Relaxed point defects in KSnO2 (P-1)

Each is one defect in a periodic cell, named by the atoms that it adds and removes. Nearby atoms may have rearranged, and its site needn't be the most stable one. Unless it was free, the lattice is the bulk crystal's, which may come from another functional.

One Sn vacancy (K16O32Sn15, charge +2), loosely relaxed in r2SCAN:
63
Lattice="-7.9978 6.4806 -0.0231 1.8302 8.0845 -6.4815 -8.6274 -5.0399 -6.5544" pbc="T T T"
O -8.342 4.051 -11.914
K -5.83 2.92 -11.512
Sn -10.534 8.368 -11.491
O -12.198 7.192 -11.217
O -9.173 6.889 -11.118
K -14.179 5.953 -10.058
K -10.699 5.083 -9.843
K -4.05 5.455 -9.641
K -7.466 5.766 -9.556
O -7.302 10.549 -8.401
O -12.374 3.417 -8.316
O -8.859 3.821 -8.276
O -5.774 3.857 -8.207
K -11.974 8.265 -8.205
O -10.326 10.578 -8.224
K -5.453 8.379 -8.148
Sn -14.393 3.074 -8.016
K -10.619 1.622 -7.878
Sn -7.319 2.556 -7.824
Sn -8.814 9.262 -7.847
O -14.151 5.258 -7.665
O -10.699 5.945 -7.239
O -5.38 12.668 -7.175
O -0.68 6.411 -7.053
O -4.117 6.184 -6.995
O -12.358 -0.567 -6.919
O -7.311 6.22 -6.856
O -8.901 -1.506 -6.752
Sn -12.172 4.608 -6.652
Sn -3.804 11.411 -6.557
Sn -6.952 11.459 -6.573
Sn -9.088 4.863 -6.506
Sn -10.8 -2.186 -6.375
Sn -5.553 4.816 -6.395
Sn -2.457 5.091 -6.42
O -2.321 9.811 -6.129
O -7.372 3.58 -5.986
O -5.421 10.211 -6.016
O -8.734 10.33 -6
O -14.165 3.352 -5.892
Sn -7.038 -1.228 -5.812
O -10.562 3.583 -5.83
O -3.898 3.787 -5.677
Sn -0.575 7.337 -5.273
O -4.98 -0.769 -5.19
K -3.206 1.225 -4.989
Sn -7.35 6.969 -4.965
K -4.209 8.049 -4.819
K -9.178 1.401 -4.652
O 0.856 6.07 -4.75
O -5.831 5.738 -4.576
O -9.003 5.898 -4.648
O -2.166 6.319 -4.643
O -7.651 -0.592 -4.095
O -7 8.445 -3.809
K -7.232 3.737 -3.321
K -10.851 4.377 -3.273
K -0.642 3.872 -3.125
K -4.001 4.576 -3.053
O -5.417 2.534 -1.95
K -8.666 6.624 -1.818
Sn -4.057 1.049 -1.655
O -2.353 2.224 -1.749

One Sn vacancy (K16O32Sn15, charge -2), loosely relaxed in r2SCAN:
63
Lattice="-7.9978 6.4806 -0.0231 1.8302 8.0845 -6.4815 -8.6274 -5.0399 -6.5544" pbc="T T T"
Sn -10.748 8.538 -11.512
O -12.339 7.247 -11.156
O -9.236 7.183 -11.215
K -6.228 2.889 -10.958
K -10.725 5.291 -9.859
K -4.017 5.304 -9.835
K -14.116 5.751 -9.718
K -7.513 5.709 -9.648
O -5.72 3.916 -8.509
O -9.075 3.972 -8.488
O -15.564 3.849 -8.383
O -12.517 3.804 -8.448
O -7.24 10.358 -8.381
O -10.302 10.46 -8.378
K -10.434 1.83 -8.205
Sn -14.049 2.494 -8.059
K -5.53 8.168 -8.06
Sn -8.843 9.078 -8.076
K -4.301 1.779 -8.047
O -9.349 -0.547 -7.187
O -10.78 5.994 -7.142
O -4.115 6.031 -7.08
O -5.544 12.55 -7.08
O -7.331 6.13 -6.974
O -12.6 -0.45 -6.944
O -6.01 -0.403 -6.947
O -0.706 6.124 -6.892
Sn -5.762 4.56 -6.629
Sn -12.231 4.689 -6.569
Sn -9.052 4.653 -6.648
Sn -10.886 -1.811 -6.55
Sn -7.746 -1.723 -6.526
Sn -2.581 4.825 -6.503
Sn -7.05 11.228 -6.502
Sn -3.923 11.402 -6.473
O -14.05 3.406 -6.16
O -8.827 9.941 -6.138
O -2.226 10.017 -6.087
O -7.455 3.465 -6.002
O -9.285 -3.007 -5.938
O -10.698 3.459 -5.943
O -4.03 3.487 -5.905
O -5.421 10.072 -5.875
K -9.21 1.35 -5.12
Sn -5.968 0.465 -5.019
K -2.648 1.241 -5.045
Sn -7.34 6.88 -5.03
Sn -0.738 7.002 -4.983
K -4.095 7.763 -4.941
O -5.813 5.567 -4.758
O -4.47 -0.891 -4.711
O -7.539 -0.834 -4.664
O -8.944 5.642 -4.729
O 0.744 5.625 -4.61
O -2.281 5.688 -4.617
K -0.686 3.634 -3.373
K -7.283 3.709 -3.378
K -10.696 4.29 -3.24
K -4.116 4.347 -3.188
O -2.488 2.342 -1.861
O -5.558 2.426 -1.831
Sn -4.072 1.06 -1.53
K -8.695 6.689 -1.483

One Sn vacancy (K16O32Sn15, charge -4), loosely relaxed in r2SCAN:
63
Lattice="-7.9978 6.4806 -0.0231 1.8302 8.0845 -6.4815 -8.6274 -5.0399 -6.5544" pbc="T T T"
O -7.998 4.568 -12.407
K -5.993 3.017 -11.636
Sn -10.725 8.407 -11.478
O -9.241 7.038 -11.23
O -12.356 7.17 -11.051
K -10.595 5.184 -9.907
K -4.068 5.31 -9.942
K -7.39 5.795 -9.869
K -14.255 5.762 -9.513
O -12.465 3.905 -8.578
O -5.799 3.843 -8.401
O -8.847 3.933 -8.387
O -7.292 10.502 -8.302
O -10.325 10.583 -8.328
K -10.685 1.814 -8.168
Sn -13.892 2.407 -8.159
Sn -7.376 2.569 -8.054
K -12.066 8.201 -8.097
K -5.639 8.242 -7.998
Sn -8.851 9.204 -8.01
O -9.863 -0.519 -7.434
O -10.621 6.012 -7.168
O -4.156 6.108 -7.082
O -7.309 6.038 -6.994
O -5.555 12.606 -7.042
O -12.744 -0.572 -6.872
O -5.572 -0.214 -6.931
O -0.753 6.281 -6.816
Sn -10.906 -1.987 -6.626
Sn -12.243 4.701 -6.605
Sn -5.664 4.788 -6.512
Sn -9.047 4.86 -6.536
Sn -2.543 4.969 -6.452
Sn -7.091 11.361 -6.423
Sn -3.976 11.357 -6.42
O -13.748 3.252 -6.269
O -7.374 3.437 -6.126
O -2.408 9.895 -6.107
O -8.873 10.081 -6.076
O -10.542 3.534 -5.992
O -4.033 3.629 -5.896
O -5.537 10.139 -5.795
K -9.143 0.878 -5.343
K -2.677 1.309 -4.965
Sn -5.829 0.417 -4.93
Sn -7.299 7.143 -4.888
Sn -0.762 7.166 -4.867
K -4.119 7.937 -4.843
O -4.339 -0.999 -4.663
O -5.852 5.681 -4.66
O -8.835 5.731 -4.608
O -2.342 5.785 -4.584
O 0.739 5.784 -4.572
O -7.35 -0.573 -4.069
K -7.299 3.654 -3.414
K -10.64 4.242 -3.26
K -0.656 3.659 -3.247
K -4.094 4.345 -3.077
O -6.817 8.13 -2.763
O -2.654 2.187 -2.013
O -5.699 2.429 -1.813
Sn -4.257 0.987 -1.591
K -8.781 6.66 -1.637

One Sn vacancy (K16O32Sn15, charge +1, atomic moments summing to 0.7 μB), loosely relaxed in r2SCAN:
63
Lattice="-7.9978 6.4806 -0.0231 1.8302 8.0845 -6.4815 -8.6274 -5.0399 -6.5544" pbc="T T T"
O -8.2 4.086 -12.157
K -5.847 2.917 -11.536
Sn -10.548 8.385 -11.511
O -12.2 7.199 -11.225
O -9.179 6.905 -11.148
K -14.139 5.923 -10.076
K -10.692 5.09 -9.857
K -4.046 5.46 -9.642
K -7.504 5.773 -9.557
O -7.304 10.593 -8.42
O -12.369 3.42 -8.301
O -8.885 3.863 -8.238
O -5.824 3.888 -8.238
K -11.992 8.315 -8.162
O -10.316 10.575 -8.227
K -5.434 8.391 -8.147
K -10.624 1.586 -7.953
Sn -14.392 3.064 -8.031
Sn -8.79 9.249 -7.923
Sn -7.356 2.574 -7.831
O -14.147 5.244 -7.682
O -10.709 5.975 -7.22
O -5.385 12.662 -7.183
O -4.105 6.158 -6.994
O -12.388 -0.539 -6.936
O -0.707 6.379 -6.905
O -8.917 -1.296 -6.787
O -7.322 6.251 -6.83
Sn -12.188 4.635 -6.643
Sn -3.816 11.408 -6.573
Sn -6.974 11.465 -6.55
Sn -9.102 4.893 -6.478
Sn -10.749 -2.18 -6.402
Sn -5.554 4.817 -6.411
Sn -2.446 5.028 -6.387
O -2.322 9.875 -6.146
O -7.379 3.601 -5.983
O -8.703 10.202 -6.039
O -5.424 10.2 -6.03
O -14.176 3.387 -5.89
Sn -7.057 -1.189 -5.833
O -10.585 3.627 -5.787
O -3.956 3.694 -5.754
O -5.016 -0.715 -5.208
K -3.202 1.223 -4.959
Sn -0.622 7.347 -5.05
Sn -7.315 6.991 -4.931
K -4.11 7.978 -4.853
K -9.209 1.361 -4.707
O 0.873 6.026 -4.728
O -5.817 5.728 -4.577
O -8.981 5.929 -4.62
O -2.201 5.986 -4.576
O -7.658 -0.623 -4.08
O -6.928 8.43 -3.736
K -7.229 3.741 -3.318
K -0.617 3.901 -3.172
K -10.821 4.409 -3.193
K -3.986 4.498 -3.082
O -5.433 2.503 -1.967
O -2.369 2.292 -1.8
K -8.694 6.625 -1.704
Sn -4.032 1.057 -1.633

One Sn vacancy (K16O32Sn15, charge -1, atomic moments summing to 0.8 μB), relaxed in r2SCAN:
63
Lattice="-7.9978 6.4806 -0.0231 1.8302 8.0845 -6.4815 -8.6274 -5.0399 -6.5544" pbc="T T T"
Sn -10.752 8.53 -11.516
O -9.227 7.188 -11.227
K -6.232 2.869 -11.106
O -12.327 7.221 -11.145
K -10.659 5.26 -9.894
K -4.066 5.282 -9.857
K -14.114 5.727 -9.744
K -7.482 5.888 -9.658
O -12.451 3.78 -8.455
O -5.923 3.951 -8.504
O -15.533 3.839 -8.395
O -8.878 4.015 -8.435
O -10.363 10.419 -8.387
O -7.272 10.35 -8.386
K -10.362 1.807 -8.164
K -4.371 1.783 -8.081
Sn -14.016 2.483 -8.072
Sn -8.871 9.057 -8.095
K -5.519 8.217 -8.044
O -9.33 -0.545 -7.196
O -10.697 5.938 -7.179
O -4.18 5.98 -7.112
O -5.556 12.545 -7.06
O -5.962 -0.411 -6.969
O -12.6 -0.456 -6.944
O -0.748 6.097 -6.899
O -7.367 6.153 -6.907
Sn -10.874 -1.808 -6.562
Sn -7.729 -1.73 -6.55
Sn -5.79 4.607 -6.576
Sn -12.212 4.674 -6.583
Sn -9.034 4.731 -6.521
Sn -2.612 4.795 -6.518
Sn -7.066 11.213 -6.509
Sn -3.927 11.391 -6.466
O -14.01 3.405 -6.176
O -8.868 9.914 -6.157
O -2.217 10.014 -6.081
O -10.635 3.471 -5.966
O -7.47 3.499 -5.966
O -9.271 -3.001 -5.938
O -4.102 3.476 -5.939
O -5.436 10.059 -5.885
K -9.202 1.337 -5.071
K -2.663 1.271 -5.05
Sn -5.935 0.459 -5.036
Sn -7.334 6.947 -4.965
Sn -0.777 6.961 -4.996
K -4.087 7.767 -4.958
O -4.44 -0.909 -4.733
O -7.506 -0.837 -4.694
O -5.825 5.604 -4.718
O 0.72 5.608 -4.622
O -8.94 5.702 -4.633
O -2.324 5.654 -4.644
K -0.686 3.62 -3.375
K -7.286 3.727 -3.324
K -10.718 4.276 -3.213
K -4.125 4.341 -3.166
O -2.489 2.34 -1.865
O -5.564 2.412 -1.819
Sn -4.066 1.056 -1.524
K -8.695 6.694 -1.516

One Sn vacancy (K16O32Sn15, charge -3, atomic moments summing to 0.8 μB), loosely relaxed in r2SCAN:
63
Lattice="-7.9978 6.4806 -0.0231 1.8302 8.0845 -6.4815 -8.6274 -5.0399 -6.5544" pbc="T T T"
O -7.968 4.572 -12.412
K -6.02 2.975 -11.59
Sn -10.747 8.406 -11.475
O -9.267 7.032 -11.247
O -12.364 7.151 -11.063
K -10.605 5.173 -9.918
K -4.063 5.328 -9.911
K -7.393 5.813 -9.888
K -14.221 5.794 -9.569
O -12.487 3.841 -8.573
O -5.807 3.881 -8.381
O -8.835 3.968 -8.376
O -7.301 10.493 -8.317
O -10.328 10.561 -8.311
K -10.67 1.802 -8.174
Sn -13.937 2.452 -8.093
K -12.069 8.219 -8.096
Sn -7.372 2.594 -8.038
K -5.615 8.256 -8.027
Sn -8.849 9.183 -8.027
O -9.86 -0.511 -7.422
O -10.619 6.015 -7.171
O -4.141 6.107 -7.061
O -5.565 12.593 -7.054
O -5.57 -0.252 -6.975
O -12.792 -0.492 -6.899
O -7.297 6.106 -6.922
O -0.76 6.249 -6.806
Sn -10.889 -1.993 -6.627
Sn -12.216 4.713 -6.593
Sn -5.64 4.794 -6.493
Sn -9.042 4.879 -6.53
Sn -2.534 4.948 -6.438
Sn -7.09 11.335 -6.435
Sn -3.974 11.366 -6.444
O -13.753 3.279 -6.242
O -7.373 3.483 -6.115
O -2.378 9.937 -6.129
O -8.855 10.035 -6.072
O -10.538 3.549 -5.986
O -4.033 3.621 -5.873
O -5.529 10.118 -5.818
K -9.192 0.912 -5.306
Sn -5.862 0.421 -4.995
K -2.703 1.332 -4.947
Sn -7.286 7.081 -4.851
Sn -0.756 7.144 -4.864
K -4.084 7.938 -4.872
O -4.355 -0.964 -4.67
O -5.82 5.689 -4.631
O -8.845 5.755 -4.59
O -2.326 5.76 -4.566
O 0.745 5.763 -4.582
O -7.357 -0.561 -4.099
K -7.31 3.634 -3.405
K -0.658 3.683 -3.236
K -10.667 4.249 -3.246
K -4.075 4.324 -3.074
O -6.819 7.995 -2.915
O -2.64 2.193 -2.02
O -5.684 2.423 -1.832
Sn -4.238 0.988 -1.591
K -8.823 6.623 -1.61

One O vacancy (K16O31Sn16, charge +2), loosely relaxed in r2SCAN:
63
Lattice="-7.9978 6.4806 -0.0231 1.8302 8.0845 -6.4815 -8.6274 -5.0399 -6.5544" pbc="T T T"
Sn -10.766 8.487 -11.519
K -6.132 2.791 -11.405
O -9.273 7.123 -11.187
O -12.302 7.171 -11.153
K -10.659 5.158 -10.007
K -4.086 5.212 -9.912
K -14.092 5.784 -9.805
K -7.486 5.877 -9.694
O -12.45 3.85 -8.49
O -15.546 4.071 -8.381
O -10.322 10.438 -8.382
O -7.28 10.428 -8.383
O -5.958 3.473 -8.299
K -10.905 1.492 -8.156
Sn -14.123 2.652 -8.094
K -11.976 8.129 -8.119
K -5.486 8.299 -8.084
Sn -8.808 9.1 -8.051
Sn -7.483 2.124 -7.876
O -10.458 5.712 -7.334
O -4.2 5.913 -7.193
O -9.464 -0.459 -7.128
O -5.526 12.566 -7.064
O -12.607 -0.472 -6.955
O -6.501 0.392 -7.02
O -7.372 5.89 -6.916
O -0.761 6.163 -6.851
Sn -10.915 -1.847 -6.554
Sn -12.07 4.566 -6.624
Sn -5.628 4.563 -6.558
Sn -7.82 -1.538 -6.535
Sn -2.527 4.826 -6.512
Sn -7.049 11.264 -6.494
Sn -3.921 11.368 -6.489
Sn -9.03 4.756 -6.262
O -13.967 3.676 -6.248
O -7.594 3.278 -6.104
O -8.828 9.954 -6.125
O -2.207 9.965 -6.115
O -9.236 -2.938 -5.928
O -10.558 3.412 -5.898
O -4.006 3.454 -5.928
O -5.444 10.067 -5.901
O -4.383 -0.678 -5.075
K -4.037 7.813 -5.052
Sn -5.969 0.627 -4.959
Sn -7.22 6.932 -5.004
K -2.581 1.395 -4.912
Sn -0.765 6.994 -4.913
K -9.359 1.237 -4.825
O -7.451 -0.791 -4.657
O -5.846 5.467 -4.734
O -2.348 5.696 -4.636
O 0.751 5.661 -4.62
O -8.865 5.73 -4.506
K -0.702 3.736 -3.352
K -7.292 3.693 -3.267
K -4.127 4.255 -3.19
K -10.807 4.393 -3.111
O -2.471 2.328 -1.877
O -5.56 2.389 -1.831
Sn -4.054 1.042 -1.571
K -8.707 6.714 -1.516

One O vacancy (K16O31Sn16, charge -2), loosely relaxed in r2SCAN:
63
Lattice="-7.9978 6.4806 -0.0231 1.8302 8.0845 -6.4815 -8.6274 -5.0399 -6.5544" pbc="T T T"
O -7.81 4.87 -12.392
Sn -10.817 8.552 -11.565
K -6.19 2.804 -11.464
O -12.379 7.249 -11.2
O -9.348 7.185 -11.196
K -10.694 5.144 -9.909
K -4.104 5.34 -9.835
K -14.088 5.753 -9.66
K -7.539 5.915 -9.692
O -12.576 3.45 -9.372
O -5.863 3.813 -8.442
O -15.519 3.858 -8.401
O -8.904 3.93 -8.362
O -10.318 10.438 -8.406
O -7.282 10.4 -8.398
K -10.733 1.801 -8.108
Sn -7.438 2.523 -8.085
K -12.083 8.156 -8.108
K -5.533 8.262 -8.073
Sn -8.828 9.081 -8.096
Sn -13.851 2.695 -8.033
O -4.128 5.963 -7.169
O -9.409 -0.661 -7.069
O -10.681 5.945 -7.115
O -5.585 12.572 -7.127
O -12.629 -0.468 -6.975
O -7.304 6.085 -6.921
O -0.763 6.133 -6.877
O -5.695 -0.096 -6.838
Sn -11.01 -1.866 -6.553
Sn -5.633 4.673 -6.548
Sn -9.066 4.8 -6.504
Sn -2.518 4.81 -6.526
Sn -7.073 11.25 -6.517
Sn -3.972 11.394 -6.507
Sn -7.873 -1.954 -6.357
Sn -12.249 4.707 -6.421
O -7.358 3.403 -6.164
O -8.832 9.92 -6.151
O -2.321 10.005 -6.134
O -4.018 3.506 -5.947
O -5.476 10.092 -5.917
O -10.438 3.496 -5.799
K -4.038 7.843 -5.215
K -9.286 1.197 -5.025
K -2.649 1.309 -4.97
Sn -7.25 6.991 -4.993
Sn -5.871 0.561 -4.865
Sn -0.784 6.977 -4.928
O -5.816 5.565 -4.705
O -2.304 5.62 -4.643
O 0.742 5.637 -4.646
O -8.831 5.731 -4.626
O -4.387 -0.893 -4.547
O -7.476 -0.49 -4.181
K -7.313 3.634 -3.428
K -0.641 3.72 -3.265
K -10.647 4.305 -3.169
K -4.117 4.37 -3.16
O -2.561 2.347 -1.942
O -5.604 2.455 -1.864
Sn -4.129 1.056 -1.613
K -8.641 6.759 -1.63

One O vacancy (K16O31Sn16, charge -4), loosely relaxed in r2SCAN:
63
Lattice="-7.9978 6.4806 -0.0231 1.8302 8.0845 -6.4815 -8.6274 -5.0399 -6.5544" pbc="T T T"
Sn -10.812 8.468 -11.407
K -6.084 2.779 -11.311
O -9.228 7.191 -11.112
O -12.358 7.132 -11.041
K -10.717 5.148 -9.962
K -4.04 5.262 -9.838
K -14.181 5.79 -9.654
K -7.46 5.944 -9.537
O -12.541 3.662 -8.514
O -5.886 3.967 -8.479
O -7.288 10.415 -8.416
O -10.282 10.48 -8.368
O -15.609 3.868 -8.301
Sn -14.158 2.424 -8.135
Sn -7.35 2.459 -8.077
K -12.12 8.283 -8.128
K -5.445 8.364 -8.077
Sn -8.824 9.095 -8.061
K -10.818 1.492 -8.03
O -11.056 5.992 -7.302
O -4.032 6.035 -7.116
O -5.615 12.61 -7.052
O -9.166 -0.476 -7.012
O -5.956 -0.551 -6.879
O -12.941 -0.219 -6.872
O -0.743 6.131 -6.876
O -6.831 6.456 -6.911
Sn -9.206 4.815 -6.801
Sn -12.313 4.578 -6.604
Sn -5.614 4.759 -6.554
Sn -2.478 4.887 -6.479
Sn -7.107 11.304 -6.491
Sn -3.98 11.391 -6.465
Sn -10.675 -1.938 -6.437
Sn -7.626 -1.713 -6.417
O -13.989 3.265 -6.173
O -7.267 3.422 -6.167
O -10.678 3.427 -6.053
O -2.71 9.816 -6.069
O -8.83 9.959 -6.115
O -3.985 3.571 -5.945
O -5.58 10.111 -5.879
O -8.961 -3.013 -5.622
K -10.615 7.741 -5.176
Sn -5.816 0.461 -4.974
K -9.226 1.303 -5.005
Sn -7.295 6.925 -4.956
K -4.123 7.812 -5.003
O -8.906 5.638 -4.816
Sn -0.737 7.109 -4.848
O -4.422 -1.032 -4.719
O -5.814 5.531 -4.63
O -2.281 5.746 -4.565
O 0.712 5.683 -4.597
O -7.417 -0.763 -4.523
K -7.336 3.727 -3.425
K -0.721 3.632 -3.295
K -4.064 4.235 -3.17
K -10.673 4.348 -3.228
O -2.678 1.95 -2.658
O -5.635 2.559 -1.893
Sn -4.19 1.071 -1.645
K -0.845 0.304 -1.475

One O vacancy (K16O31Sn16, charge +1, atomic moments summing to 0.7 μB), loosely relaxed in r2SCAN:
63
Lattice="-7.9978 6.4806 -0.0231 1.8302 8.0845 -6.4815 -8.6274 -5.0399 -6.5544" pbc="T T T"
Sn -10.77 8.494 -11.517
K -6.129 2.805 -11.382
O -9.285 7.126 -11.173
O -12.311 7.179 -11.151
K -10.672 5.175 -9.933
K -4.085 5.235 -9.878
K -14.101 5.803 -9.774
K -7.483 5.85 -9.692
O -12.494 3.86 -8.459
O -15.568 4.082 -8.372
O -10.29 10.446 -8.397
O -7.258 10.413 -8.389
O -5.909 3.52 -8.346
K -10.874 1.556 -8.131
Sn -14.144 2.66 -8.072
K -11.98 8.16 -8.149
K -5.494 8.257 -8.055
Sn -8.796 9.091 -8.066
Sn -7.429 2.175 -7.872
O -10.694 5.905 -7.24
O -4.153 5.919 -7.171
O -9.483 -0.457 -7.121
O -5.523 12.566 -7.068
O -12.609 -0.471 -6.951
O -6.461 0.333 -6.966
O -7.217 5.987 -6.962
O -0.741 6.164 -6.858
Sn -12.136 4.608 -6.571
Sn -9.04 4.703 -6.581
Sn -10.923 -1.845 -6.541
Sn -7.822 -1.518 -6.523
Sn -5.614 4.571 -6.544
Sn -2.508 4.825 -6.519
Sn -7.04 11.259 -6.501
Sn -3.922 11.367 -6.483
O -14.027 3.672 -6.217
O -7.391 3.255 -6.068
O -8.81 9.956 -6.141
O -2.214 9.972 -6.087
O -9.245 -2.933 -5.926
O -10.624 3.413 -5.945
O -3.975 3.456 -5.93
O -5.44 10.066 -5.892
K -2.604 1.283 -5.003
Sn -7.266 6.872 -5.027
K -4.077 7.784 -5.009
O -4.473 -0.784 -4.901
Sn -5.988 0.605 -4.902
K -9.359 1.285 -4.862
Sn -0.753 6.991 -4.912
O -5.809 5.489 -4.707
O -8.881 5.602 -4.739
O -7.515 -0.774 -4.626
O -2.325 5.693 -4.634
O 0.756 5.651 -4.628
K -0.711 3.707 -3.368
K -7.287 3.692 -3.309
K -4.101 4.238 -3.191
K -10.749 4.365 -3.183
O -2.474 2.316 -1.859
O -5.557 2.391 -1.822
Sn -4.058 1.037 -1.546
K -8.703 6.722 -1.504

One O vacancy (K16O31Sn16, charge -1, atomic moments summing to 0.7 μB), loosely relaxed in r2SCAN:
63
Lattice="-7.9978 6.4806 -0.0231 1.8302 8.0845 -6.4815 -8.6274 -5.0399 -6.5544" pbc="T T T"
Sn -10.836 8.566 -11.572
K -6.182 2.809 -11.483
O -12.377 7.242 -11.216
O -9.345 7.226 -11.188
K -10.726 5.154 -9.899
K -4.087 5.269 -9.833
K -14.075 5.735 -9.741
K -7.582 5.884 -9.686
O -12.609 3.423 -9.313
O -5.864 3.83 -8.432
O -7.285 10.337 -8.428
O -10.329 10.388 -8.398
O -15.5 3.984 -8.342
O -8.939 3.965 -8.339
K -10.734 1.763 -8.155
Sn -7.462 2.555 -8.114
K -12.157 8.123 -8.066
K -5.5 8.226 -8.128
Sn -8.841 9.021 -8.096
Sn -13.906 2.713 -7.978
O -4.11 5.947 -7.17
O -5.57 12.534 -7.154
O -9.434 -0.505 -7.099
O -10.723 5.929 -7.077
O -12.622 -0.453 -6.981
O -7.292 6.114 -6.902
O -0.751 6.083 -6.895
O -6.269 -0.122 -6.834
Sn -7.054 11.202 -6.551
Sn -10.959 -1.803 -6.539
Sn -5.628 4.674 -6.539
Sn -9.034 4.828 -6.49
Sn -2.513 4.778 -6.522
Sn -3.946 11.38 -6.523
Sn -7.813 -1.634 -6.434
Sn -12.129 4.553 -6.364
O -7.368 3.411 -6.166
O -8.824 9.881 -6.162
O -2.255 10.025 -6.109
O -5.442 10.051 -5.959
O -9.432 -2.997 -5.885
O -4.028 3.481 -5.935
O -10.41 3.503 -5.75
K -4.003 7.819 -5.184
Sn -0.746 6.946 -4.963
Sn -7.231 6.99 -4.96
Sn -5.97 0.508 -4.895
K -9.311 1.25 -4.942
K -2.651 1.309 -4.934
O -5.8 5.56 -4.695
O 0.766 5.597 -4.684
O -4.438 -0.865 -4.612
O -2.277 5.612 -4.647
O -8.83 5.741 -4.619
O -7.552 -0.736 -4.42
K -7.295 3.651 -3.399
K -0.637 3.722 -3.303
K -4.093 4.358 -3.158
K -10.663 4.344 -3.126
O -5.551 2.416 -1.872
O -2.491 2.362 -1.892
Sn -4.051 1.062 -1.558
K -8.594 6.818 -1.553

One O vacancy (K16O31Sn16, charge -3, atomic moments summing to 0.6 μB), loosely relaxed in r2SCAN:
63
Lattice="-7.9978 6.4806 -0.0231 1.8302 8.0845 -6.4815 -8.6274 -5.0399 -6.5544" pbc="T T T"
K -6.071 2.793 -11.358
Sn -10.82 8.476 -11.403
O -9.225 7.209 -11.129
O -12.354 7.125 -11.038
K -10.715 5.163 -9.991
K -4.044 5.254 -9.845
K -14.186 5.799 -9.664
K -7.453 5.963 -9.577
O -12.532 3.705 -8.51
O -5.899 3.93 -8.479
O -7.294 10.431 -8.405
O -10.282 10.5 -8.368
O -15.591 3.905 -8.309
Sn -14.149 2.456 -8.137
Sn -7.383 2.511 -8.067
K -12.137 8.257 -8.123
Sn -8.83 9.112 -8.059
K -10.838 1.478 -8.019
K -5.473 8.331 -8.043
O -10.989 5.98 -7.298
O -4.058 6.026 -7.106
O -9.13 -0.416 -7.011
O -5.616 12.607 -7.045
O -5.938 -0.465 -6.871
O -12.959 -0.205 -6.869
O -6.906 6.361 -6.937
Sn -9.239 4.779 -6.814
O -0.749 6.181 -6.841
Sn -12.31 4.599 -6.601
Sn -10.67 -1.879 -6.475
Sn -5.607 4.733 -6.536
Sn -2.493 4.883 -6.481
Sn -7.094 11.296 -6.484
Sn -3.973 11.384 -6.462
Sn -7.62 -1.678 -6.425
O -13.99 3.317 -6.182
O -7.17 3.314 -6.137
O -10.696 3.414 -6.058
O -2.664 9.814 -6.079
O -8.828 9.984 -6.12
O -3.978 3.549 -5.951
O -5.566 10.099 -5.871
O -8.975 -2.989 -5.658
K -10.605 7.741 -5.176
K -9.226 1.317 -4.963
Sn -7.31 6.896 -4.988
K -4.126 7.826 -4.979
Sn -5.799 0.459 -4.921
O -8.908 5.587 -4.895
Sn -0.756 7.055 -4.866
O -4.407 -1.028 -4.716
O -5.817 5.532 -4.632
O -2.301 5.727 -4.564
O 0.705 5.668 -4.586
O -7.404 -0.765 -4.518
K -7.332 3.724 -3.407
K -0.739 3.607 -3.298
K -4.073 4.207 -3.165
K -10.664 4.376 -3.212
O -2.684 1.888 -2.655
O -5.644 2.536 -1.883
Sn -4.212 1.044 -1.647
K -0.826 0.339 -1.441

One interstitial K atom (K17O32Sn16, charge +1), relaxed in r2SCAN:
65
Lattice="-7.9978 6.4806 -0.0231 1.8302 8.0845 -6.4815 -8.6274 -5.0399 -6.5544" pbc="T T T"
Sn -10.75 8.132 -11.588
K -5.991 2.759 -11.471
O -9.226 6.862 -11.292
O -12.332 6.93 -11.222
K -10.666 5.055 -9.962
K -14.155 5.76 -9.736
K -7.521 5.824 -9.724
K -4.39 5.857 -9.414
O -12.483 3.82 -8.501
O -15.512 3.81 -8.414
O -5.838 3.931 -8.353
O -8.894 3.961 -8.395
O -7.355 10.492 -8.408
O -10.395 10.674 -8.317
K -10.687 1.658 -8.185
Sn -13.996 2.482 -8.067
Sn -7.406 2.607 -8.075
K -12.122 8.284 -8.103
Sn -8.937 9.231 -8.087
K -5.68 8.331 -7.983
O -9.392 -0.664 -7.218
O -10.702 6.073 -7.239
O -5.504 12.489 -7.123
O -12.593 -0.708 -7.026
O -5.943 -0.398 -6.998
O -4.168 6.134 -6.898
O -7.319 6.155 -6.912
O -0.753 6.224 -6.78
Sn -10.857 -2.052 -6.66
Sn -12.232 4.807 -6.715
Sn -7.738 -1.765 -6.572
Sn -9.106 4.869 -6.58
Sn -3.962 11.196 -6.565
Sn -7.073 11.273 -6.493
Sn -5.665 4.745 -6.437
Sn -2.545 4.94 -6.386
O -13.995 3.419 -6.173
O -2.249 9.783 -6.191
O -7.44 3.461 -6.141
O -10.637 3.56 -6.088
O -8.877 9.999 -6.135
O -9.202 -3.136 -5.992
O -4.038 3.581 -5.866
O -5.53 9.99 -5.94
Sn -5.931 0.465 -5.069
K -9.297 1.189 -5.148
K -2.669 1.37 -4.968
Sn -7.349 7.008 -4.964
O -4.444 -0.937 -4.766
O -7.545 -0.799 -4.751
Sn -0.691 7.047 -4.845
K -4.081 7.862 -4.84
O -8.934 5.717 -4.709
O -5.908 5.606 -4.599
O 0.792 5.655 -4.629
O -2.27 5.74 -4.498
K -12.225 2.915 -4.315
K -7.31 3.624 -3.408
K -0.658 3.66 -3.351
K -4.135 4.274 -3.154
K -10.519 4.674 -2.95
O -2.481 2.129 -1.962
O -5.617 2.254 -1.92
Sn -4.12 0.887 -1.632
K -8.574 6.681 -1.559
